Relaxed structures from a DFT study of a proton bound to O at the 180° domain wall on (010) in polar orthorhombic (Pca21) Hf0.5Zr0.5O2

They can include metastable forms and reference structures, such as a clean host or a free molecule. Learned potentials proposed many of the starting structures, and made any amorphous part.

The defect with the wall at one place (HHf36O144Zr36, charge +1), relaxed in r2SCAN+rVV10:
217
Lattice="5.0629 5.2509 0 -5.0629 5.2509 0 -0.0001 0.0004 45.5355" pbc="T T T"
O -1.246 4.094 0.004
O 3.816 4.094 0.004
O -3.772 6.314 0.018
O 1.291 6.314 0.018
Hf 0.07 2.559 1.214
Zr -2.412 5.343 1.243
Zr 2.651 5.343 1.243
Hf 0.07 7.81 1.214
O 1.792 1.956 2.236
O 1.792 7.207 2.236
O -0.738 0.825 2.28
O -0.738 6.077 2.28
O -0.831 3.489 2.78
O -3.364 4.543 2.833
O 1.699 4.543 2.833
O -0.831 8.74 2.78
Zr -2.533 2.805 3.883
Zr 2.53 2.805 3.883
Hf -0.003 5.142 3.904
Hf -0.003 10.393 3.905
O -1.243 1.47 4.896
O -3.79 6.486 4.894
O 1.273 6.486 4.894
O -1.243 6.721 4.897
O 1.273 3.869 5.249
O -1.243 4.085 5.247
O 3.82 4.085 5.247
O 1.272 9.12 5.249
Hf 0.009 2.508 6.25
Hf 0.009 7.759 6.25
Zr -2.52 5.446 6.256
Zr 2.543 5.447 6.256
O 1.815 1.984 7.241
O 1.815 7.235 7.24
O -0.707 0.772 7.268
O -0.707 6.023 7.268
O -0.706 3.397 7.928
O -0.706 8.648 7.928
O -3.248 4.612 7.954
O 1.815 4.612 7.954
Zr -2.523 2.825 8.931
Zr 2.539 2.825 8.931
Hf 0.007 5.136 8.94
Hf 0.007 10.387 8.939
O -1.251 1.464 9.949
O -3.799 6.501 9.947
O 1.264 6.501 9.947
O -1.251 6.715 9.949
O 1.271 3.865 10.302
O -1.246 4.103 10.298
O 3.817 4.103 10.298
O 1.271 9.116 10.302
Hf -0.012 2.527 11.286
Zr -2.541 5.439 11.304
Zr 2.522 5.439 11.304
Hf -0.013 7.778 11.286
O -0.847 0.878 12.418
O 1.684 1.923 12.365
O -0.847 6.13 12.418
O 1.684 7.175 12.365
O -0.748 3.462 12.915
O -0.748 8.714 12.915
O -3.283 4.592 12.957
O 1.78 4.592 12.957
Zr -2.429 2.737 13.945
Zr 2.635 2.737 13.945
Hf -5.002 5.202 13.973
Hf 0.061 5.203 13.973
O -1.272 1.493 15.201
O 1.281 3.713 15.18
O -1.235 4.196 15.214
O 3.828 4.196 15.214
O -3.826 6.418 15.227
O 1.238 6.417 15.227
O -1.272 6.744 15.201
O 1.281 8.964 15.181
Hf -0.045 2.717 16.388
Zr -2.612 5.171 16.408
Zr 2.452 5.172 16.408
Hf -0.045 7.968 16.389
O -1.777 3.313 17.434
O -1.778 8.564 17.435
O 0.749 4.469 17.472
O 0.748 9.721 17.471
O 0.792 1.82 18.014
O 0.791 7.072 18.015
O -1.738 5.965 18.061
O 3.325 5.966 18.059
Hf -0.002 0.142 19.08
Hf -0.003 5.389 19.081
Zr -2.539 7.726 19.062
Zr 2.527 7.727 19.062
O 1.244 3.819 20.1
O -1.271 4.04 20.098
O 3.792 4.041 20.097
O 1.245 9.077 20.099
O -1.293 1.411 20.46
O -3.843 6.454 20.468
O 1.221 6.457 20.461
O -1.294 6.662 20.463
Hf -0.024 2.778 21.433
Zr -2.555 5.088 21.431
Zr 2.505 5.09 21.428
Hf -0.026 8.037 21.417
O -1.851 3.293 22.433
O -1.843 8.551 22.442
O 0.664 4.529 22.451
O 0.676 9.772 22.471
O 0.654 7.16 23.142
O 0.659 1.907 23.165
O -1.865 5.918 23.174
O 3.201 5.912 23.166
Hf -0.035 0.158 24.131
Hf -0.027 5.429 24.113
Zr -2.552 7.707 24.116
Zr 2.475 7.704 24.101
O 1.232 3.869 25.09
O -1.29 4.021 25.102
O 3.774 4.024 25.15
O 1.229 9.105 25.143
O -1.32 1.399 25.5
O 1.207 6.47 25.527
O -1.302 6.649 25.527
O -3.86 6.491 25.564
Hf -0.066 2.822 26.338
Zr -2.558 5.078 26.491
Zr 2.492 5.082 26.497
Hf -0.034 8.038 26.481
O -1.859 3.279 27.464
O 0.632 4.493 27.486
O -4.393 4.564 27.52
O -1.855 8.536 27.503
O 0.57 1.967 28.219
O -1.88 5.914 28.226
O 3.197 5.882 28.225
O 0.637 7.15 28.197
H 0.277 2.703 28.785
Hf -0.04 0.062 29.247
Hf -0.013 5.396 29.195
Zr -2.433 7.68 29.244
Zr 2.501 7.674 29.181
O 1.225 3.762 30.123
O -1.276 3.984 30.144
O 3.786 3.978 30.2
O 1.228 9.033 30.188
O -1.256 1.364 30.549
O -3.796 6.415 30.51
O 1.259 6.411 30.552
O -1.236 6.602 30.587
Hf -0.01 2.733 31.575
Zr -2.534 5.035 31.562
Zr 2.511 5.051 31.59
Hf 0.015 7.985 31.598
O -1.83 3.243 32.512
O 0.688 4.485 32.53
O -1.83 8.495 32.52
O 0.698 9.737 32.549
O 0.717 1.843 33.22
O -1.805 5.873 33.249
O 3.26 5.879 33.249
O 0.728 7.09 33.236
Hf 0.02 0.11 34.271
Hf 0.014 5.358 34.27
Zr -2.513 7.657 34.259
Zr 2.553 7.665 34.269
O 1.259 3.792 35.205
O -1.256 3.976 35.21
O 3.808 3.977 35.208
O 1.261 9.042 35.212
O -1.234 1.348 35.602
O -3.782 6.421 35.6
O 1.282 6.421 35.602
O -1.233 6.596 35.6
Hf 0.019 2.739 36.605
Zr -2.516 5.034 36.617
Zr 2.548 5.033 36.614
Hf 0.016 7.988 36.605
O -1.808 3.244 37.56
O 0.712 4.481 37.586
O -1.81 8.493 37.559
O 0.712 9.731 37.587
O 0.723 1.848 38.266
O -1.798 5.877 38.294
O 3.264 5.877 38.292
O 0.721 7.099 38.267
Hf 0.018 0.109 39.299
Hf 0.019 5.36 39.299
Zr -2.515 7.669 39.295
Zr 2.548 7.669 39.295
O 1.263 3.784 40.27
O -1.252 3.993 40.27
O 3.811 3.993 40.27
O 1.263 9.035 40.271
O -1.235 1.372 40.633
O -3.782 6.404 40.631
O 1.281 6.404 40.631
O -1.235 6.623 40.634
Hf 0.032 2.725 41.643
Hf 0.032 7.976 41.643
Zr -2.501 5.059 41.663
Zr 2.562 5.059 41.663
O -1.699 3.304 42.675
O -4.234 4.402 42.722
O 0.829 4.402 42.722
O -1.699 8.555 42.675
O 0.774 1.802 43.256
O -1.754 5.901 43.297
O 3.309 5.901 43.296
O 0.774 7.053 43.257
Hf -0.021 0.058 44.336
Hf -0.021 5.309 44.336
Zr -2.596 7.767 44.313
Zr 2.466 7.767 44.313
O -1.223 1.546 45.512
O 1.262 3.767 45.502
O -1.222 6.797 45.512
O 1.262 9.018 45.503

The defect with the wall at one place (HHf36O144Zr36, charge +1), relaxed in r2SCAN+rVV10:
217
Lattice="5.0629 5.2509 0 -5.0629 5.2509 0 -0.0001 0.0004 45.5355" pbc="T T T"
O 1.205 3.759 0.006
O -1.303 4.093 0.036
O 3.759 4.093 0.036
O -3.905 6.309 0.016
O 1.158 6.309 0.016
O 1.205 9.01 0.006
Hf -0.033 2.541 1.187
Zr -2.527 5.336 1.208
Zr 2.536 5.336 1.208
Hf -0.032 7.792 1.188
O 1.697 1.942 2.239
O 1.698 7.193 2.238
O -0.829 6.041 2.277
O 4.234 6.042 2.276
O -0.869 3.434 2.817
O -0.871 8.687 2.817
O -3.404 4.542 2.861
O 1.66 4.543 2.864
Zr -2.605 2.78 3.861
Zr 2.455 2.781 3.861
Hf -0.077 5.116 3.88
Hf -0.077 10.368 3.877
O -1.331 1.433 4.908
O -3.876 6.465 4.902
O 1.186 6.465 4.901
O -1.331 6.687 4.907
O 1.213 3.842 5.269
O -1.303 4.057 5.264
O 3.761 4.056 5.263
O 1.211 9.093 5.263
Hf -0.063 2.474 6.231
Zr -2.594 5.414 6.228
Zr 2.474 5.413 6.23
Hf -0.066 7.732 6.223
O 1.74 7.199 7.235
O 1.749 1.952 7.25
O -0.774 5.998 7.28
O 4.293 5.989 7.279
O -0.75 3.36 7.941
O -3.298 4.593 7.968
O 1.773 4.588 7.983
O -0.75 8.609 7.951
Zr -2.596 2.792 8.887
Zr 2.495 2.79 8.905
Hf -0.034 5.11 8.914
Hf -0.049 10.35 8.942
O -1.329 1.419 9.915
O 1.206 6.475 9.94
O -3.862 6.475 9.983
O -1.312 6.681 9.955
O -1.285 4.039 10.294
O 1.237 9.094 10.306
O 1.244 3.826 10.367
O 3.773 4.05 10.35
Hf -0.136 2.487 11.246
Zr -2.54 5.366 11.259
Zr 2.492 5.458 11.305
Hf -0.021 7.733 11.307
H 2.216 2.78 11.694
O -0.695 0.768 12.299
O 1.877 2.061 12.256
O -0.707 5.989 12.299
O 1.827 7.253 12.275
O -0.724 3.39 12.966
O 1.829 4.59 13.031
O -3.268 4.664 12.999
O -0.722 8.631 13.005
Zr -2.548 2.839 14.01
Hf -0.013 5.132 14.001
Hf -0.025 10.384 14.006
Zr 2.546 2.877 14.157
O -3.804 6.548 14.932
O -1.265 1.452 14.971
O 1.257 6.526 14.964
O -1.249 6.704 14.994
O -1.277 4.077 15.346
O 1.235 3.928 15.41
O 3.787 4.077 15.392
O 1.237 9.162 15.357
Hf -0.027 2.506 16.368
Zr -2.543 5.459 16.373
Zr 2.51 5.486 16.391
Hf 0.006 7.753 16.381
O -0.695 0.761 17.341
O 1.825 2.011 17.296
O -0.695 6.005 17.346
O 1.83 7.267 17.318
O -0.719 3.395 18.033
O -0.709 8.64 18.041
O -3.258 4.626 18.059
O 1.813 4.631 18.075
Zr -2.557 2.842 19.076
Zr 2.504 2.834 19.058
Hf -0.027 5.131 19.071
Hf -0.03 10.382 19.069
O -1.275 1.449 20.012
O -3.821 6.522 20.006
O 1.241 6.525 20.011
O -1.276 6.7 20.014
O 1.223 3.895 20.409
O -1.293 4.072 20.406
O 3.769 4.07 20.405
O 1.223 9.153 20.411
Hf -0.03 2.503 21.405
Zr -2.563 5.463 21.415
Zr 2.5 5.458 21.413
Hf -0.033 7.755 21.404
O -0.726 0.76 22.388
O 1.793 1.998 22.363
O -0.727 6.013 22.389
O 1.794 7.249 22.362
O -0.735 3.391 23.07
O -3.277 4.618 23.098
O 1.785 4.617 23.097
O -0.736 8.642 23.071
Zr -2.566 2.825 24.093
Zr 2.498 2.825 24.095
Hf -0.036 5.132 24.098
Hf -0.035 10.383 24.098
O -1.284 1.457 25.073
O -3.832 6.501 25.073
O 1.231 6.501 25.073
O -1.284 6.708 25.074
O 1.217 3.869 25.437
O -1.299 4.09 25.433
O 3.764 4.09 25.433
O 1.217 9.12 25.436
Hf -0.054 2.517 26.441
Hf -0.054 7.768 26.441
Zr -2.583 5.434 26.462
Zr 2.48 5.434 26.462
O 1.673 1.937 27.479
O -0.855 6.095 27.527
O 4.207 6.095 27.527
O 1.673 7.188 27.478
O -0.798 3.442 28.057
O -3.332 4.593 28.098
O 1.731 4.593 28.098
O -0.798 8.692 28.058
Zr -2.49 2.727 29.111
Zr 2.573 2.727 29.111
Hf -0.002 5.185 29.134
Hf -0.002 10.436 29.135
O -1.292 1.475 30.307
O 1.2 3.697 30.314
O -3.847 6.401 30.345
O 1.216 6.401 30.345
O -1.293 6.726 30.308
O 1.2 8.948 30.314
O -1.314 4.179 30.355
O 3.749 4.179 30.355
Hf -0.099 2.687 31.547
Hf -0.099 7.938 31.547
Zr 2.386 5.15 31.575
Zr -2.677 5.15 31.575
O -1.825 3.285 32.572
O 0.704 4.425 32.614
O -1.825 8.536 32.572
O 0.704 9.676 32.615
O 0.785 1.764 33.124
O 0.785 7.014 33.124
O -1.745 5.949 33.176
O 3.318 5.949 33.176
Hf -0.036 0.105 34.239
Hf -0.036 5.355 34.239
Zr -2.569 7.693 34.218
Zr 2.494 7.693 34.218
O 1.203 3.779 35.235
O -1.313 4.012 35.232
O 3.75 4.012 35.232
O 1.203 9.03 35.235
O -1.315 1.379 35.587
O -3.863 6.415 35.586
O 1.2 6.415 35.587
O -1.315 6.63 35.587
Hf -0.052 2.741 36.584
Zr -2.586 5.053 36.59
Zr 2.477 5.053 36.59
Hf -0.052 7.992 36.584
O -1.858 3.266 37.58
O 0.664 4.476 37.607
O -1.858 8.517 37.58
O 0.664 9.727 37.607
O 0.656 1.853 38.266
O -1.865 5.889 38.293
O 3.198 5.889 38.293
O 0.656 7.104 38.266
Hf -0.06 0.114 39.273
Hf -0.059 5.365 39.273
Zr -2.593 7.677 39.265
Zr 2.47 7.677 39.265
O 1.197 3.786 40.29
O -1.317 4.002 40.287
O 3.746 4.002 40.288
O 1.197 9.037 40.29
O -1.328 1.388 40.639
O -3.874 6.397 40.636
O 1.189 6.397 40.636
O -1.328 6.639 40.64
Hf -0.045 2.725 41.62
Zr -2.579 5.064 41.639
Zr 2.484 5.063 41.639
Hf -0.045 7.976 41.62
O -1.732 3.335 42.711
O -1.732 8.586 42.711
O 0.801 4.364 42.767
O 0.801 9.615 42.767
O 0.687 1.782 43.248
O 0.687 7.032 43.248
O -1.841 5.916 43.292
O 3.222 5.917 43.291
Zr 2.356 2.52 44.276
Hf -0.13 5.299 44.307
Hf 4.933 5.299 44.307
Zr 2.355 7.77 44.276
O -1.359 1.545 45.517
O -1.358 6.796 45.518

The defect with the wall at one place (HHf36O144Zr36, charge +1), relaxed in r2SCAN+rVV10:
217
Lattice="5.0629 5.2509 0 -5.0629 5.2509 0 -0.0001 0.0004 45.5355" pbc="T T T"
O -1.25 4.103 0.012
O 3.813 4.103 0.012
O -3.802 6.325 0.015
O 1.261 6.325 0.015
Hf 0.049 2.566 1.2
Zr -2.436 5.353 1.226
Zr 2.627 5.353 1.226
Hf 0.049 7.817 1.2
O 1.775 1.968 2.231
O 1.775 7.219 2.231
O -0.754 0.827 2.273
O -0.754 6.078 2.273
O -0.827 3.484 2.789
O -3.361 4.561 2.84
O 1.702 4.561 2.84
O -0.827 8.735 2.789
Zr -2.545 2.813 3.871
Zr 2.518 2.813 3.871
Hf -0.015 5.149 3.892
Hf -0.015 10.4 3.892
O -1.26 1.474 4.895
O -3.808 6.496 4.893
O 1.255 6.496 4.893
O -1.26 6.725 4.896
O 1.264 3.876 5.25
O -1.251 4.092 5.248
O 3.812 4.092 5.248
O 1.264 9.127 5.249
Hf -0.005 2.516 6.237
Zr -2.534 5.453 6.242
Zr 2.529 5.453 6.242
Hf -0.005 7.767 6.237
O 1.797 1.988 7.242
O 1.798 7.239 7.241
O -0.725 0.783 7.269
O -0.725 6.034 7.269
O -0.714 3.402 7.927
O -0.713 8.653 7.928
O -3.256 4.62 7.954
O 1.807 4.62 7.954
Zr -2.531 2.832 8.918
Zr 2.532 2.832 8.919
Hf -0.001 5.143 8.927
Hf -0.001 10.394 8.927
O 1.25 6.506 9.95
O -1.265 1.472 9.952
O -3.812 6.506 9.951
O -1.264 6.723 9.954
O 1.267 3.867 10.301
O -1.25 4.115 10.295
O 3.813 4.115 10.297
O 1.267 9.118 10.301
Hf -0.024 2.534 11.274
Zr -2.551 5.444 11.295
Zr 2.511 5.445 11.293
Hf -0.022 7.786 11.276
O 1.649 1.914 12.38
O -0.881 6.155 12.436
O 4.183 6.152 12.432
O 1.654 7.168 12.376
O -0.761 3.481 12.902
O -0.758 8.732 12.906
O -3.294 4.592 12.952
O 1.769 4.59 12.95
Zr -2.427 2.74 13.93
Zr 2.638 2.739 13.925
Hf -5.003 5.215 13.961
Hf 0.059 5.207 13.96
O -1.291 1.5 15.206
O 1.288 3.707 15.175
O -1.228 4.199 15.209
O 3.835 4.201 15.211
O -3.849 6.412 15.249
O 1.217 6.419 15.233
O -1.295 6.751 15.212
O 1.287 8.966 15.178
Hf -0.046 2.719 16.384
Zr -2.611 5.168 16.398
Zr 2.447 5.174 16.391
Hf -0.054 7.978 16.37
O -1.791 3.31 17.426
O -1.784 8.569 17.439
O 0.728 4.486 17.451
O 0.743 9.725 17.479
O 0.766 1.839 18.045
O 0.762 7.086 18.016
O -1.764 5.965 18.069
O 3.304 5.96 18.056
Zr 2.491 7.728 19.04
Hf -0.017 0.142 19.082
Hf -0.006 5.41 19.062
Zr -2.534 7.727 19.06
O 1.238 3.848 20.06
O -1.282 4.043 20.074
O 3.781 4.047 20.121
O 1.237 9.085 20.115
O -1.319 1.417 20.435
O -3.861 6.478 20.508
O 1.208 6.458 20.468
O -1.3 6.664 20.468
Hf -0.065 2.817 21.3
Hf -0.032 8.034 21.441
Zr -2.554 5.085 21.45
Zr 2.493 5.09 21.456
O -1.846 3.284 22.43
O 0.644 4.492 22.45
O -4.38 4.564 22.485
O -1.843 8.541 22.468
O 0.584 1.967 23.176
O -1.866 5.921 23.18
O 3.213 5.89 23.177
O 0.654 7.147 23.15
H 0.286 2.703 23.74
Zr 2.507 7.678 24.139
Hf -0.033 0.063 24.205
Hf -0.006 5.397 24.153
Zr -2.426 7.684 24.203
O 1.23 3.764 25.086
O -1.271 3.989 25.106
O 1.234 9.034 25.15
O 3.791 3.982 25.161
O -1.251 1.367 25.508
O -3.792 6.416 25.469
O 1.264 6.413 25.51
O -1.231 6.606 25.546
Hf -0.006 2.737 26.534
Zr -2.53 5.039 26.521
Zr 2.515 5.054 26.549
Hf 0.019 7.988 26.557
O -1.826 3.246 27.472
O 0.692 4.488 27.491
O -1.826 8.498 27.48
O 0.701 9.742 27.509
O 0.719 1.848 28.181
O -1.802 5.877 28.209
O 3.263 5.882 28.21
O 0.731 7.093 28.196
Hf 0.023 0.114 29.23
Hf 0.018 5.363 29.229
Zr -2.51 7.661 29.218
Zr 2.557 7.667 29.227
O 1.262 3.797 30.163
O -1.253 3.978 30.168
O 3.811 3.978 30.166
O 1.264 9.047 30.17
O -1.232 1.349 30.563
O -3.78 6.427 30.561
O 1.284 6.426 30.564
O -1.231 6.597 30.562
Hf 0.019 2.745 31.563
Zr -2.516 5.036 31.574
Zr 2.548 5.035 31.571
Hf 0.017 7.994 31.563
O -1.817 3.241 32.512
O 0.703 4.491 32.538
O -1.819 8.491 32.511
O 0.702 9.742 32.539
O 0.717 1.856 33.231
O 0.715 7.108 33.233
O -1.804 5.876 33.259
O 3.258 5.876 33.257
Hf 0.024 0.119 34.259
Hf 0.024 5.37 34.259
Zr -2.509 7.666 34.254
Zr 2.554 7.666 34.254
O 1.27 3.802 35.209
O -1.247 3.981 35.207
O 3.816 3.981 35.207
O 1.27 9.053 35.209
O -1.233 1.353 35.604
O -3.78 6.43 35.602
O 1.283 6.43 35.602
O -1.233 6.604 35.604
Hf 0.021 2.747 36.593
Zr -2.51 5.041 36.602
Zr 2.552 5.042 36.602
Hf 0.021 7.998 36.593
O -1.805 3.253 37.559
O 0.716 4.488 37.586
O -1.805 8.504 37.559
O 0.716 9.739 37.586
O 0.716 1.859 38.267
O -1.805 5.883 38.293
O 3.258 5.884 38.293
O 0.716 7.11 38.267
Hf 0.013 0.118 39.286
Hf 0.013 5.369 39.286
Zr -2.52 7.677 39.281
Zr 2.543 7.677 39.282
O 1.262 3.793 40.271
O -1.253 4.001 40.27
O 3.81 4.001 40.27
O 1.262 9.044 40.272
O -1.246 1.382 40.633
O -3.793 6.41 40.63
O 1.27 6.41 40.63
O -1.246 6.633 40.633
Hf 0.025 2.734 41.629
Zr -2.507 5.067 41.65
Zr 2.556 5.067 41.65
Hf 0.025 7.985 41.629
O -1.695 3.319 42.679
O -4.229 4.4 42.73
O 0.833 4.4 42.73
O -1.696 8.57 42.679
O 0.759 1.806 43.252
O -1.77 5.911 43.293
O 3.293 5.911 43.293
O 0.759 7.057 43.252
Hf -0.04 0.065 44.322
Hf -0.04 5.316 44.322
Zr -2.618 7.778 44.296
Zr 2.445 7.778 44.296
O -1.253 1.556 45.508
O 1.259 3.778 45.509
O -1.253 6.806 45.509
O 1.259 9.029 45.509

The defect with the wall at one place (HHf36O144Zr36, charge +1), relaxed in r2SCAN+rVV10:
217
Lattice="5.0629 5.2509 0 -5.0629 5.2509 0 -0.0001 0.0004 45.5355" pbc="T T T"
O -1.253 4.106 0.015
O 3.809 4.106 0.015
O -3.809 6.329 0.015
O 1.254 6.329 0.015
Hf 0.041 2.571 1.198
Zr -2.441 5.359 1.224
Zr 2.622 5.359 1.224
Hf 0.042 7.822 1.198
O 1.771 1.978 2.228
O 1.771 7.229 2.228
O -0.758 0.833 2.27
O -0.758 6.084 2.271
O -0.831 3.489 2.792
O -3.366 4.571 2.841
O 1.697 4.571 2.841
O -0.831 8.74 2.792
Zr -2.555 2.824 3.869
Zr 2.508 2.824 3.869
Hf -0.024 5.157 3.891
Hf -0.024 10.407 3.891
O -1.27 1.482 4.891
O -3.817 6.509 4.889
O 1.245 6.509 4.889
O -1.27 6.732 4.891
O -1.261 4.099 5.25
O 3.802 4.099 5.25
O 1.254 3.89 5.251
O 1.254 9.141 5.25
Hf -0.014 2.525 6.234
Zr -2.543 5.466 6.238
Zr 2.52 5.466 6.238
Hf -0.014 7.776 6.234
O 1.802 2.009 7.229
O 1.802 7.259 7.229
O -0.719 0.785 7.256
O -0.719 6.036 7.256
O -0.718 3.407 7.933
O -0.717 8.658 7.934
O -3.26 4.641 7.96
O 1.803 4.641 7.96
Zr -2.554 2.853 8.916
Zr 2.51 2.853 8.917
Hf -0.021 5.148 8.927
Hf -0.022 10.399 8.927
O 1.231 1.29 9.919
O -1.285 1.468 9.921
O 1.23 6.54 9.92
O -1.285 6.719 9.922
O 1.246 3.911 10.312
O -1.271 4.098 10.309
O 3.792 4.097 10.311
O 1.246 9.163 10.312
Hf -0.029 2.53 11.261
Zr -2.557 5.479 11.266
Zr 2.506 5.479 11.268
Hf -0.028 7.781 11.264
O -0.735 0.8 12.3
O 1.782 2.011 12.275
O -0.74 6.054 12.304
O 1.787 7.264 12.274
O -0.713 3.416 12.97
O 1.809 4.65 13
O -3.257 4.651 13.001
O -0.71 8.665 12.977
Zr -2.541 2.861 13.945
Zr 2.521 2.854 13.944
Hf -0.011 5.161 13.955
Hf -0.008 10.416 13.954
O -1.28 1.496 14.982
O -3.826 6.527 14.997
O 1.231 6.536 14.986
O -1.284 6.743 14.998
O 1.261 3.886 15.337
O -1.26 4.146 15.331
O 3.807 4.137 15.334
O 1.262 9.141 15.35
Hf -0.036 2.555 16.305
Zr -2.566 5.466 16.335
Zr 2.506 5.469 16.312
Hf -0.04 7.811 16.294
O 1.619 1.936 17.443
O 1.612 7.174 17.417
O -0.89 0.923 17.457
O -0.921 6.213 17.5
O -0.791 3.525 17.914
O -0.75 8.775 17.948
O -3.308 4.63 18.009
O 1.768 4.612 17.97
Zr -2.461 2.778 18.927
Zr -2.384 8.005 18.942
Hf -5.032 5.244 19.02
Hf 0.075 5.235 18.977
O -1.311 1.512 20.154
O 1.284 3.703 20.173
O -1.215 4.201 20.23
O 1.276 8.964 20.224
O 3.823 4.215 20.28
O 1.197 6.405 20.302
O -1.316 6.758 20.264
O -3.894 6.4 20.393
Hf -0.095 2.719 21.29
Hf -0.06 7.973 21.435
Zr -2.592 5.135 21.455
Zr 2.404 5.141 21.48
O -1.808 3.258 22.445
O 0.681 4.444 22.489
O -4.321 4.523 22.53
O -1.806 8.532 22.506
O 0.649 1.927 23.147
O -1.793 5.943 23.133
O 3.307 5.912 23.11
O 0.75 7.065 23.069
H 0.334 2.684 23.674
Zr 2.524 7.68 24.123
Hf -0.021 0.04 24.202
Hf 0.003 5.367 24.153
Zr -2.416 7.688 24.206
O 1.229 3.736 25.1
O -1.273 3.993 25.115
O 3.79 3.986 25.174
O 1.234 8.998 25.159
O -1.248 1.365 25.492
O -3.784 6.387 25.464
O 1.27 6.386 25.49
O -1.222 6.603 25.534
Hf -0.006 2.717 26.532
Zr -2.529 5.027 26.527
Zr 2.514 5.047 26.554
Hf 0.023 7.97 26.561
O -1.816 3.234 27.479
O 0.699 4.471 27.497
O -1.816 8.488 27.487
O 0.712 9.723 27.517
O 0.733 1.83 28.177
O -1.787 5.869 28.206
O 3.278 5.874 28.208
O 0.75 7.071 28.19
Hf 0.029 0.101 29.231
Hf 0.023 5.349 29.23
Zr -2.506 7.65 29.218
Zr 2.563 7.656 29.229
O 1.267 3.784 30.167
O -1.249 3.968 30.172
O 3.815 3.969 30.17
O 1.269 9.033 30.173
O -1.227 1.339 30.565
O -3.776 6.415 30.563
O 1.288 6.415 30.565
O -1.227 6.587 30.562
Hf 0.023 2.734 31.564
Zr -2.512 5.026 31.576
Zr 2.552 5.025 31.572
Hf 0.02 7.984 31.563
O -1.813 3.232 32.515
O 0.706 4.481 32.54
O -1.815 8.481 32.514
O 0.706 9.732 32.541
O 0.72 1.847 33.233
O 0.718 7.098 33.234
O -1.801 5.867 33.261
O 3.261 5.867 33.259
Hf 0.026 0.11 34.259
Hf 0.027 5.361 34.259
Zr -2.506 7.658 34.255
Zr 2.556 7.657 34.254
O 1.272 3.794 35.21
O -1.245 3.973 35.209
O 3.818 3.973 35.209
O 1.272 9.045 35.21
O -1.232 1.345 35.605
O -3.779 6.422 35.604
O 1.284 6.422 35.604
O -1.231 6.596 35.606
Hf 0.022 2.74 36.592
Zr -2.509 5.034 36.602
Zr 2.554 5.034 36.602
Hf 0.022 7.991 36.592
O -1.804 3.246 37.56
O 0.716 4.481 37.587
O -1.804 8.497 37.56
O 0.716 9.732 37.587
O 0.715 1.853 38.268
O -1.806 5.877 38.294
O 3.257 5.877 38.294
O 0.716 7.104 38.268
Hf 0.013 0.112 39.285
Hf 0.012 5.363 39.285
Zr -2.522 7.672 39.281
Zr 2.541 7.672 39.281
O 1.261 3.789 40.272
O -1.254 3.997 40.271
O 3.808 3.997 40.271
O 1.261 9.04 40.272
O -1.248 1.378 40.633
O -3.795 6.405 40.631
O 1.268 6.405 40.631
O -1.248 6.629 40.633
Hf 0.023 2.731 41.628
Zr -2.509 5.063 41.65
Zr 2.554 5.063 41.65
Hf 0.023 7.981 41.628
O -1.696 3.317 42.681
O -4.23 4.396 42.732
O 0.832 4.396 42.731
O -1.696 8.568 42.681
O 0.756 1.802 43.25
O -1.774 5.909 43.293
O 3.289 5.909 43.293
O 0.755 7.053 43.25
Hf -0.044 0.065 44.321
Zr 2.438 2.528 44.294
Hf -0.044 5.315 44.321
Zr 2.438 7.779 44.294
O -1.259 1.559 45.506
O 1.254 3.781 45.508
O -1.259 6.81 45.506
O 1.255 9.032 45.508
